Relaxed crystal structures

Ca11Cu4In9 (Cmmm), relaxed in r2SCAN:
{"group": "Cmmm", "cell": {"a": 14.882, "b": 22.35, "c": 3.677}, "sites": [["Ca", "2a", 0, 0, 0], ["Ca", "4g", 0.3115, 0, 0], ["Ca", "4i", 0, 0.1623, 0], ["Ca", "4i", 0, 0.3759, 0], ["Ca", "8p", 0.2366, 0.174, 0], ["Cu", "8q", 0.1562, 0.3964, 0.5], ["In", "2c", 0.5, 0, 0.5], ["In", "8q", 0.1017, 0.271, 0.5], ["In", "8q", 0.154, 0.0692, 0.5]]}

Zr4CuZn (P4/mcc), relaxed in r2SCAN:
{"group": "P4/mcc", "cell": {"a": 6.896, "c": 4.919}, "sites": [["Zr", "8m", 0.1518, 0.3419, 0], ["Cu", "2a", 0, 0, 0.25], ["Zn", "2c", 0.5, 0.5, 0.25]]}

Zr4CuP (P4/mcc), relaxed in PBEsol:
{"group": "P4/mcc", "cell": {"a": 6.437, "c": 5.279}, "sites": [["Zr", "8m", 0.1607, 0.347, 0], ["Cu", "2a", 0, 0, 0.25], ["P", "2c", 0.5, 0.5, 0.25]]}

Ni2CuSi4 (R-3m), relaxed in r2SCAN:
{"group": "R-3m", "cell": {"a": 3.695, "c": 23.415}, "sites": [["Ni", "6c", 0, 0, 0.1009], ["Cu", "3a", 0, 0, 0], ["Si", "6c", 0, 0, 0.199], ["Si", "6c", 0, 0, 0.3933]]}

Ni2CuSi4 (R-3m), relaxed in r2SCAN:
{"group": "R-3m", "cell": {"a": 3.788, "c": 22.058}, "sites": [["Cu", "3a", 0, 0, 0], ["Ni", "6c", 0, 0, 0.237], ["Si", "6c", 0, 0, 0.132], ["Si", "6c", 0, 0, 0.3937]]}

Co2CuSi4 (R-3m), relaxed in r2SCAN:
{"group": "R-3m", "cell": {"a": 3.839, "c": 19.383}, "sites": [["Cu", "3a", 0, 0, 0], ["Co", "6c", 0, 0, 0.2479], ["Si", "6c", 0, 0, 0.1307], ["Si", "6c", 0, 0, 0.387]]}

Cu2Ni3Se8 (C2/m), relaxed in r2SCAN:
{"group": "C2/m", "cell": {"a": 10.772, "b": 7.017, "c": 6.489, "beta": 100.74}, "sites": [["Cu", "4i", 0.2961, 0, 0.9217], ["Ni", "2a", 0, 0, 0], ["Ni", "4h", 0, 0.2473, 0.5], ["Se", "4i", 0.1145, 0, 0.3639], ["Se", "4i", 0.3747, 0, 0.5949], ["Se", "8j", 0.1204, 0.2336, 0.8548]]}

Cu2Ni3Se8 (R-3m), relaxed in r2SCAN:
{"group": "R-3m", "cell": {"a": 7.213, "c": 16.178}, "sites": [["Cu", "6c", 0, 0, 0.3912], ["Ni", "9d", 0.5, 0, 0.5], ["Se", "6c", 0, 0, 0.2411], ["Se", "18h", 0.1514, 0.8486, 0.0841]]}

Cu2Ni3Se8 (C2/m), relaxed in PBEsol:
{"group": "C2/m", "cell": {"a": 10.334, "b": 6.999, "c": 6.508, "beta": 100.53}, "sites": [["Cu", "4i", 0.2995, 0, 0.927], ["Ni", "2a", 0, 0, 0], ["Ni", "4h", 0, 0.2471, 0.5], ["Se", "4i", 0.1208, 0, 0.3666], ["Se", "4i", 0.3715, 0, 0.5957], ["Se", "8j", 0.1197, 0.2338, 0.8512]]}

Ca2Ru3CuGe4 (P-4m2), relaxed in r2SCAN:
{"group": "P-4m2", "cell": {"a": 4.159, "c": 10.34}, "sites": [["Ca", "2g", 0, 0.5, 0.2442], ["Ru", "1a", 0, 0, 0], ["Ru", "1b", 0.5, 0.5, 0], ["Ru", "1c", 0.5, 0.5, 0.5], ["Cu", "1d", 0, 0, 0.5], ["Ge", "2g", 0, 0.5, 0.6241], ["Ge", "2g", 0, 0.5, 0.8804]]}
